Relaxed structures from a DFT study of gaseous MnBr(CO)2; name: bromodicarbonylmanganese

They can include metastable forms and fragments. An ion may have rearranged or come apart. Learned potentials proposed many of the starting structures.

The neutral form of MnBr(CO)2 (1 Br, 2 C, 1 Mn and 2 O atoms, quintet), relaxed in ωB97X-D3(BJ):
6
pbc="F F F"
Mn 0.181 -0.718 0.038
Br 0.766 -2.978 0.161
C -1.606 0.21 0.286
O -2.607 0.723 0.424
C 1.315 0.925 -0.346
O 1.95 1.838 -0.563

The cation of MnBr(CO)2 (1 Br, 2 C, 1 Mn and 2 O atoms, charge +1, sextet), relaxed in ωB97X-D3(BJ):
6
pbc="F F F"
Mn 0.165 -0.57 0.082
Br 0.731 -2.746 0.398
C -2.001 0.129 0.281
O -3.079 0.383 0.397
C 1.69 1.039 -0.45
O 2.494 1.765 -0.708

The anion of MnBr(CO)2 (1 Br, 2 C, 1 Mn and 2 O atoms, charge -1, quartet), relaxed in ωB97X-D3(BJ):
6
pbc="F F F"
Mn -0.457 0.145 0.804
Br -1.639 0.527 2.878
C 1.238 -0.405 0.126
O 2.191 -0.711 -0.471
C -0.691 0.227 -1.086
O -0.642 0.217 -2.252
